Relaxed structures from a DFT study of the reaction SiH4(g) + H* → SiH3* + H2(g) (exchange with a surface group; the molecule's Si atom gives one of its own H atoms to the leaving group, and takes the surface's) at a surface Si atom on H-covered Si(001)-2×1, strained by +1.5% in its plane

They can include metastable forms and reference structures, such as a clean host or a free molecule. Learned potentials proposed many of the starting structures, and made any amorphous part.

A slab (H52Si113), relaxed in r2SCAN+rVV10 with the first 64 atoms held:
165
Lattice="15.6054 0 0 0 15.6054 0 0 0 30" pbc="T T F"
H 1.951 0.807 6
H 5.852 0.807 6
H 9.753 0.807 6
H 13.655 0.807 6
H 1.951 3.094 6
H 5.852 3.094 6
H 9.753 3.094 6
H 13.655 3.094 6
H 1.951 4.708 6
H 5.852 4.708 6
H 9.753 4.708 6
H 13.655 4.708 6
H 1.951 6.996 6
H 5.852 6.996 6
H 9.753 6.996 6
H 13.655 6.996 6
H 1.951 8.61 6
H 5.852 8.61 6
H 9.753 8.61 6
H 13.655 8.61 6
H 1.951 10.897 6
H 5.852 10.897 6
H 9.753 10.897 6
H 13.655 10.897 6
H 1.951 12.511 6
H 5.852 12.511 6
H 9.753 12.511 6
H 13.655 12.511 6
H 1.951 14.798 6
H 5.852 14.798 6
H 9.753 14.798 6
H 13.655 14.798 6
Si 1.951 1.951 6.955
Si 5.852 1.951 6.955
Si 9.753 1.951 6.955
Si 13.655 1.951 6.955
Si 1.951 5.852 6.955
Si 5.852 5.852 6.955
Si 9.753 5.852 6.955
Si 13.655 5.852 6.955
Si 1.951 9.753 6.955
Si 5.852 9.753 6.955
Si 9.753 9.753 6.955
Si 13.655 9.753 6.955
Si 1.951 13.655 6.955
Si 5.852 13.655 6.955
Si 9.753 13.655 6.955
Si 13.655 13.655 6.955
Si 0 1.951 8.3
Si 3.901 1.951 8.3
Si 7.803 1.951 8.3
Si 11.704 1.951 8.3
Si 0 5.852 8.3
Si 3.901 5.852 8.3
Si 7.803 5.852 8.3
Si 11.704 5.852 8.3
Si 0 9.753 8.3
Si 3.901 9.753 8.3
Si 7.803 9.753 8.3
Si 11.704 9.753 8.3
Si 0 13.655 8.3
Si 3.901 13.655 8.3
Si 7.803 13.655 8.3
Si 11.704 13.655 8.3
Si 3.934 0 9.642
Si 7.769 0 9.642
Si 11.737 0 9.642
Si 15.572 0 9.642
Si 3.935 3.902 9.643
Si 7.769 3.902 9.643
Si 11.736 3.901 9.642
Si 15.573 3.901 9.642
Si 3.935 7.802 9.643
Si 7.769 7.802 9.643
Si 11.736 7.803 9.642
Si 15.573 7.803 9.642
Si 3.935 11.704 9.642
Si 7.769 11.704 9.643
Si 11.737 11.705 9.641
Si 15.573 11.705 9.641
Si 1.951 0 10.896
Si 9.754 0 10.896
Si 1.951 3.902 10.897
Si 9.753 3.902 10.897
Si 1.951 7.802 10.897
Si 9.753 7.802 10.897
Si 1.951 11.704 10.896
Si 9.753 11.704 10.896
Si 5.852 0 11.074
Si 13.655 0 11.073
Si 5.852 3.904 11.077
Si 13.655 3.9 11.071
Si 5.852 7.801 11.077
Si 13.655 7.803 11.072
Si 5.852 11.703 11.075
Si 13.655 11.706 11.071
Si 1.95 1.95 12.193
Si 9.753 1.951 12.192
Si 1.952 5.851 12.196
Si 9.751 5.852 12.196
Si 1.95 9.754 12.192
Si 9.753 9.754 12.193
Si 1.95 13.655 12.193
Si 9.753 13.655 12.193
Si 5.852 1.951 12.464
Si 13.655 1.95 12.462
Si 13.655 5.85 12.46
Si 5.852 5.854 12.472
Si 5.852 9.752 12.467
Si 13.655 9.756 12.458
Si 5.852 13.654 12.465
Si 13.654 13.655 12.463
Si 0.118 1.95 13.68
Si 3.781 1.95 13.681
Si 7.923 1.951 13.681
Si 11.585 1.95 13.68
Si 0.116 5.85 13.678
Si 11.588 5.85 13.677
Si 3.78 5.852 13.691
Si 7.923 5.852 13.691
Si 0.116 9.756 13.677
Si 3.78 9.754 13.683
Si 7.923 9.754 13.683
Si 11.588 9.756 13.677
Si 0.119 13.655 13.681
Si 3.781 13.654 13.682
Si 7.922 13.655 13.682
Si 11.585 13.655 13.681
Si 0.742 0 14.878
Si 3.157 0 14.878
Si 8.546 0 14.879
Si 10.961 0.001 14.878
Si 0.739 3.901 14.878
Si 3.154 3.898 14.881
Si 8.55 3.898 14.881
Si 10.964 3.901 14.877
Si 0.73 7.803 14.872
Si 3.141 7.805 14.875
Si 8.562 7.805 14.876
Si 10.974 7.803 14.872
Si 0.741 11.704 14.878
Si 3.156 11.704 14.879
Si 8.547 11.705 14.88
Si 10.962 11.704 14.877
H 5.85 6.037 16.166
H 0.227 0 16.28
H 3.671 0.002 16.281
H 8.032 0.001 16.281
H 11.476 0.001 16.28
H 0.223 3.9 16.28
H 3.662 3.887 16.285
H 8.041 3.888 16.285
H 11.479 3.901 16.279
H 0.218 7.804 16.275
H 3.627 7.819 16.287
H 8.077 7.818 16.288
H 11.485 7.805 16.275
H 0.225 11.702 16.28
H 3.668 11.704 16.282
H 8.034 11.704 16.282
H 11.478 11.703 16.279
Si 5.848 6.331 17.622
H 5.855 7.796 17.832
H 4.631 5.746 18.234
H 7.056 5.734 18.239

A slab (H52Si113), relaxed in r2SCAN+rVV10 with the first 64 atoms held:
165
Lattice="15.6054 0 0 0 15.6054 0 0 0 30" pbc="T T F"
H 1.951 0.807 6
H 5.852 0.807 6
H 9.753 0.807 6
H 13.655 0.807 6
H 1.951 3.094 6
H 5.852 3.094 6
H 9.753 3.094 6
H 13.655 3.094 6
H 1.951 4.708 6
H 5.852 4.708 6
H 9.753 4.708 6
H 13.655 4.708 6
H 1.951 6.996 6
H 5.852 6.996 6
H 9.753 6.996 6
H 13.655 6.996 6
H 1.951 8.61 6
H 5.852 8.61 6
H 9.753 8.61 6
H 13.655 8.61 6
H 1.951 10.897 6
H 5.852 10.897 6
H 9.753 10.897 6
H 13.655 10.897 6
H 1.951 12.511 6
H 5.852 12.511 6
H 9.753 12.511 6
H 13.655 12.511 6
H 1.951 14.798 6
H 5.852 14.798 6
H 9.753 14.798 6
H 13.655 14.798 6
Si 1.951 1.951 6.955
Si 5.852 1.951 6.955
Si 9.753 1.951 6.955
Si 13.655 1.951 6.955
Si 1.951 5.852 6.955
Si 5.852 5.852 6.955
Si 9.753 5.852 6.955
Si 13.655 5.852 6.955
Si 1.951 9.753 6.955
Si 5.852 9.753 6.955
Si 9.753 9.753 6.955
Si 13.655 9.753 6.955
Si 1.951 13.655 6.955
Si 5.852 13.655 6.955
Si 9.753 13.655 6.955
Si 13.655 13.655 6.955
Si 0 1.951 8.3
Si 3.901 1.951 8.3
Si 7.803 1.951 8.3
Si 11.704 1.951 8.3
Si 0 5.852 8.3
Si 3.901 5.852 8.3
Si 7.803 5.852 8.3
Si 11.704 5.852 8.3
Si 0 9.753 8.3
Si 3.901 9.753 8.3
Si 7.803 9.753 8.3
Si 11.704 9.753 8.3
Si 0 13.655 8.3
Si 3.901 13.655 8.3
Si 7.803 13.655 8.3
Si 11.704 13.655 8.3
Si 3.934 0 9.642
Si 7.769 0 9.642
Si 11.738 0.001 9.641
Si 15.573 0 9.642
Si 3.934 3.901 9.642
Si 7.769 3.901 9.641
Si 11.738 3.901 9.641
Si 15.573 3.901 9.642
Si 3.934 7.803 9.643
Si 7.77 7.803 9.643
Si 11.736 7.804 9.643
Si 15.572 7.803 9.643
Si 3.934 11.704 9.643
Si 7.77 11.704 9.643
Si 11.737 11.703 9.643
Si 15.572 11.704 9.643
Si 1.951 0 10.897
Si 9.754 0.001 10.894
Si 1.951 3.901 10.896
Si 9.754 3.9 10.893
Si 1.95 7.803 10.897
Si 9.753 7.805 10.899
Si 1.95 11.704 10.897
Si 9.753 11.702 10.899
Si 5.851 0 11.072
Si 13.655 0 11.073
Si 5.851 3.901 11.072
Si 13.655 3.901 11.073
Si 5.852 7.804 11.075
Si 13.654 7.804 11.075
Si 5.852 11.703 11.074
Si 13.654 11.703 11.075
Si 1.951 1.951 12.194
Si 9.753 1.951 12.192
Si 9.754 5.85 12.188
Si 1.95 5.852 12.193
Si 1.95 9.753 12.194
Si 9.752 9.754 12.203
Si 1.951 13.654 12.194
Si 9.755 13.656 12.189
Si 5.852 1.951 12.463
Si 13.655 1.951 12.464
Si 5.851 5.851 12.461
Si 13.655 5.852 12.463
Si 5.853 9.754 12.468
Si 13.652 9.753 12.468
Si 5.851 13.655 12.462
Si 13.655 13.655 12.463
Si 0.119 1.951 13.681
Si 3.782 1.951 13.681
Si 7.922 1.951 13.68
Si 11.584 1.951 13.681
Si 7.922 5.848 13.673
Si 0.119 5.852 13.682
Si 3.782 5.852 13.681
Si 11.584 5.851 13.677
Si 0.119 9.753 13.683
Si 3.782 9.754 13.682
Si 7.92 9.755 13.694
Si 11.583 9.753 13.693
Si 0.119 13.655 13.682
Si 3.782 13.655 13.681
Si 7.922 13.657 13.674
Si 11.584 13.656 13.678
Si 0.744 0 14.878
Si 3.158 0 14.879
Si 8.545 -0.001 14.876
Si 10.96 0 14.877
Si 0.743 3.901 14.879
Si 3.158 3.901 14.879
Si 8.546 3.902 14.877
Si 10.96 3.902 14.876
Si 0.743 7.802 14.879
Si 3.158 7.802 14.878
Si 8.545 7.793 14.876
Si 10.961 7.795 14.883
Si 0.743 11.704 14.879
Si 3.158 11.704 14.879
Si 8.544 11.715 14.881
Si 10.96 11.71 14.883
H 0.229 0 16.28
H 3.673 0.001 16.281
H 0.229 3.901 16.281
H 3.672 3.901 16.281
H 8.03 3.906 16.279
H 11.474 3.904 16.279
H 0.229 7.801 16.282
H 3.672 7.802 16.281
H 8.016 7.762 16.272
H 11.479 7.779 16.283
H 0.229 11.704 16.282
H 3.672 11.705 16.281
H 8.019 11.743 16.278
H 11.48 11.725 16.282
H 8.03 15.602 16.278
H 11.474 15.604 16.279
H 9.786 9.772 17.299
H 7.573 9.713 18.275
Si 9.012 9.47 18.527
H 9.223 8.051 18.9
H 9.48 10.349 19.625

A slab (H52Si113), relaxed in r2SCAN+rVV10 with the first 64 atoms held:
165
Lattice="15.6054 0 0 0 15.6054 0 0 0 30" pbc="T T F"
H 1.951 0.807 6
H 5.852 0.807 6
H 9.753 0.807 6
H 13.655 0.807 6
H 1.951 3.094 6
H 5.852 3.094 6
H 9.753 3.094 6
H 13.655 3.094 6
H 1.951 4.708 6
H 5.852 4.708 6
H 9.753 4.708 6
H 13.655 4.708 6
H 1.951 6.996 6
H 5.852 6.996 6
H 9.753 6.996 6
H 13.655 6.996 6
H 1.951 8.61 6
H 5.852 8.61 6
H 9.753 8.61 6
H 13.655 8.61 6
H 1.951 10.897 6
H 5.852 10.897 6
H 9.753 10.897 6
H 13.655 10.897 6
H 1.951 12.511 6
H 5.852 12.511 6
H 9.753 12.511 6
H 13.655 12.511 6
H 1.951 14.798 6
H 5.852 14.798 6
H 9.753 14.798 6
H 13.655 14.798 6
Si 1.951 1.951 6.955
Si 5.852 1.951 6.955
Si 9.753 1.951 6.955
Si 13.655 1.951 6.955
Si 1.951 5.852 6.955
Si 5.852 5.852 6.955
Si 9.753 5.852 6.955
Si 13.655 5.852 6.955
Si 1.951 9.753 6.955
Si 5.852 9.753 6.955
Si 9.753 9.753 6.955
Si 13.655 9.753 6.955
Si 1.951 13.655 6.955
Si 5.852 13.655 6.955
Si 9.753 13.655 6.955
Si 13.655 13.655 6.955
Si 0 1.951 8.3
Si 3.901 1.951 8.3
Si 7.803 1.951 8.3
Si 11.704 1.951 8.3
Si 0 5.852 8.3
Si 3.901 5.852 8.3
Si 7.803 5.852 8.3
Si 11.704 5.852 8.3
Si 0 9.753 8.3
Si 3.901 9.753 8.3
Si 7.803 9.753 8.3
Si 11.704 9.753 8.3
Si 0 13.655 8.3
Si 3.901 13.655 8.3
Si 7.803 13.655 8.3
Si 11.704 13.655 8.3
Si 3.934 0 9.642
Si 7.77 0 9.642
Si 11.737 0 9.642
Si 15.572 0 9.642
Si 3.935 3.902 9.643
Si 7.77 3.902 9.643
Si 11.737 3.902 9.643
Si 15.572 3.902 9.643
Si 3.934 7.802 9.642
Si 7.77 7.802 9.643
Si 11.737 7.802 9.643
Si 15.572 7.802 9.643
Si 3.934 11.704 9.642
Si 7.769 11.704 9.642
Si 11.738 11.705 9.641
Si 15.573 11.704 9.642
Si 1.951 0 10.897
Si 9.753 -0.001 10.896
Si 1.951 3.902 10.897
Si 9.753 3.902 10.897
Si 1.951 7.803 10.897
Si 9.753 7.801 10.897
Si 1.951 11.704 10.897
Si 9.754 11.706 10.894
Si 5.852 0 11.074
Si 13.655 0 11.074
Si 5.852 3.902 11.074
Si 13.654 3.902 11.075
Si 5.852 7.802 11.074
Si 13.654 7.802 11.075
Si 5.851 11.705 11.073
Si 13.655 11.705 11.073
Si 9.754 1.95 12.191
Si 1.951 1.951 12.194
Si 1.951 5.852 12.194
Si 9.753 5.851 12.198
Si 1.951 9.753 12.194
Si 9.755 9.755 12.188
Si 1.951 13.655 12.194
Si 9.753 13.654 12.194
Si 5.852 1.95 12.463
Si 13.655 1.951 12.464
Si 5.853 5.852 12.466
Si 13.653 5.852 12.467
Si 5.851 9.754 12.462
Si 13.655 9.754 12.463
Si 5.852 13.655 12.465
Si 13.655 13.655 12.465
Si 0.119 1.951 13.682
Si 3.782 1.951 13.682
Si 7.923 1.95 13.678
Si 11.584 1.951 13.68
Si 0.119 5.852 13.682
Si 3.782 5.852 13.682
Si 7.921 5.85 13.688
Si 11.584 5.852 13.689
Si 0.119 9.753 13.682
Si 3.782 9.753 13.682
Si 7.923 9.756 13.673
Si 11.584 9.754 13.677
Si 0.119 13.655 13.682
Si 3.782 13.655 13.682
Si 7.922 13.654 13.683
Si 11.585 13.655 13.683
Si 0.743 0 14.879
Si 3.158 0 14.879
Si 8.546 0.001 14.878
Si 10.961 0.001 14.878
Si 0.743 3.901 14.879
Si 3.158 3.901 14.88
Si 8.544 3.896 14.883
Si 10.961 3.898 14.884
Si 0.743 7.803 14.879
Si 3.158 7.803 14.88
Si 8.546 7.809 14.871
Si 10.962 7.808 14.88
Si 0.743 11.704 14.879
Si 3.158 11.704 14.879
Si 8.546 11.702 14.879
Si 10.961 11.702 14.878
H 0.23 0 16.281
H 3.672 0.001 16.281
H 8.032 0.003 16.28
H 11.474 0.003 16.281
H 0.23 3.901 16.282
H 3.672 3.901 16.282
H 8.021 3.881 16.281
H 11.481 3.887 16.283
H 0.229 7.803 16.282
H 3.672 7.803 16.282
H 8.016 7.831 16.267
H 11.48 7.822 16.28
H 0.23 11.703 16.282
H 3.672 11.704 16.282
H 8.032 11.694 16.281
H 11.473 11.698 16.281
H 9.786 5.795 17.464
H 7.65 6.207 18.521
Si 9.115 6.388 18.647
H 9.439 7.832 18.718
H 9.593 5.709 19.875

A slab (H50Si113), relaxed in r2SCAN+rVV10 with the first 64 atoms held:
163
Lattice="15.6054 0 0 0 15.6054 0 0 0 30" pbc="T T F"
H 1.951 0.807 6
H 5.852 0.807 6
H 9.753 0.807 6
H 13.655 0.807 6
H 1.951 3.094 6
H 5.852 3.094 6
H 9.753 3.094 6
H 13.655 3.094 6
H 1.951 4.708 6
H 5.852 4.708 6
H 9.753 4.708 6
H 13.655 4.708 6
H 1.951 6.996 6
H 5.852 6.996 6
H 9.753 6.996 6
H 13.655 6.996 6
H 1.951 8.61 6
H 5.852 8.61 6
H 9.753 8.61 6
H 13.655 8.61 6
H 1.951 10.897 6
H 5.852 10.897 6
H 9.753 10.897 6
H 13.655 10.897 6
H 1.951 12.511 6
H 5.852 12.511 6
H 9.753 12.511 6
H 13.655 12.511 6
H 1.951 14.798 6
H 5.852 14.798 6
H 9.753 14.798 6
H 13.655 14.798 6
Si 1.951 1.951 6.955
Si 5.852 1.951 6.955
Si 9.753 1.951 6.955
Si 13.655 1.951 6.955
Si 1.951 5.852 6.955
Si 5.852 5.852 6.955
Si 9.753 5.852 6.955
Si 13.655 5.852 6.955
Si 1.951 9.753 6.955
Si 5.852 9.753 6.955
Si 9.753 9.753 6.955
Si 13.655 9.753 6.955
Si 1.951 13.655 6.955
Si 5.852 13.655 6.955
Si 9.753 13.655 6.955
Si 13.655 13.655 6.955
Si 0 1.951 8.3
Si 3.901 1.951 8.3
Si 7.803 1.951 8.3
Si 11.704 1.951 8.3
Si 0 5.852 8.3
Si 3.901 5.852 8.3
Si 7.803 5.852 8.3
Si 11.704 5.852 8.3
Si 0 9.753 8.3
Si 3.901 9.753 8.3
Si 7.803 9.753 8.3
Si 11.704 9.753 8.3
Si 0 13.655 8.3
Si 3.901 13.655 8.3
Si 7.803 13.655 8.3
Si 11.704 13.655 8.3
Si 3.934 0 9.642
Si 7.769 0 9.642
Si 11.737 0 9.642
Si 15.572 0 9.643
Si 3.934 3.901 9.642
Si 7.769 3.901 9.642
Si 11.738 3.901 9.641
Si 15.573 3.901 9.642
Si 3.934 7.803 9.642
Si 7.769 7.803 9.642
Si 11.736 7.803 9.642
Si 15.572 7.803 9.643
Si 3.935 11.704 9.642
Si 7.77 11.704 9.642
Si 11.738 11.705 9.641
Si 15.573 11.704 9.642
Si 1.95 0 10.897
Si 9.753 0 10.897
Si 1.951 3.902 10.897
Si 9.754 3.9 10.895
Si 1.95 7.803 10.897
Si 9.753 7.803 10.897
Si 1.951 11.704 10.897
Si 9.755 11.706 10.894
Si 5.851 0 11.074
Si 13.654 0 11.075
Si 5.852 3.902 11.075
Si 13.654 3.901 11.073
Si 5.851 7.803 11.073
Si 13.654 7.803 11.074
Si 5.852 11.704 11.074
Si 13.655 11.705 11.073
Si 1.95 1.951 12.194
Si 9.753 1.951 12.193
Si 9.754 5.85 12.191
Si 1.951 5.852 12.194
Si 1.951 9.753 12.194
Si 9.754 9.756 12.19
Si 1.95 13.655 12.194
Si 9.753 13.655 12.193
Si 5.851 1.951 12.464
Si 13.654 1.951 12.465
Si 5.851 5.853 12.465
Si 13.653 5.851 12.463
Si 5.851 9.752 12.465
Si 13.654 9.754 12.463
Si 5.851 13.655 12.464
Si 13.654 13.655 12.465
Si 0.119 1.951 13.682
Si 3.782 1.951 13.682
Si 7.921 1.95 13.68
Si 11.583 1.951 13.683
Si 11.583 5.85 13.681
Si 0.118 5.851 13.681
Si 3.781 5.853 13.684
Si 7.923 5.852 13.677
Si 0.118 9.754 13.68
Si 3.782 9.753 13.684
Si 7.925 9.752 13.676
Si 11.583 9.756 13.681
Si 0.119 13.655 13.682
Si 3.782 13.655 13.682
Si 7.921 13.654 13.68
Si 11.583 13.654 13.683
Si 0.743 0 14.879
Si 3.158 0 14.879
Si 8.545 -0.001 14.878
Si 10.959 0 14.879
Si 0.743 3.902 14.879
Si 3.158 3.901 14.88
Si 8.542 3.901 14.879
Si 10.958 3.901 14.881
Si 0.739 7.803 14.877
Si 3.153 7.803 14.881
Si 8.543 7.802 14.883
Si 10.958 7.803 14.873
Si 0.743 11.704 14.879
Si 3.158 11.704 14.88
Si 8.542 11.703 14.878
Si 10.958 11.704 14.881
H 0.229 0 16.281
H 3.671 0 16.281
H 8.03 -0.001 16.28
H 11.472 0 16.282
H 0.229 3.902 16.281
H 3.671 3.901 16.282
H 8.027 3.897 16.28
H 11.471 3.903 16.283
H 0.225 7.803 16.279
H 3.654 7.803 16.287
H 11.468 7.804 16.278
H 0.228 11.704 16.281
H 3.671 11.705 16.283
H 8.026 11.707 16.279
H 11.472 11.704 16.283
H 6.246 7.837 17.058
Si 7.732 7.822 17.074
H 8.188 6.618 17.817
H 8.215 9.033 17.786
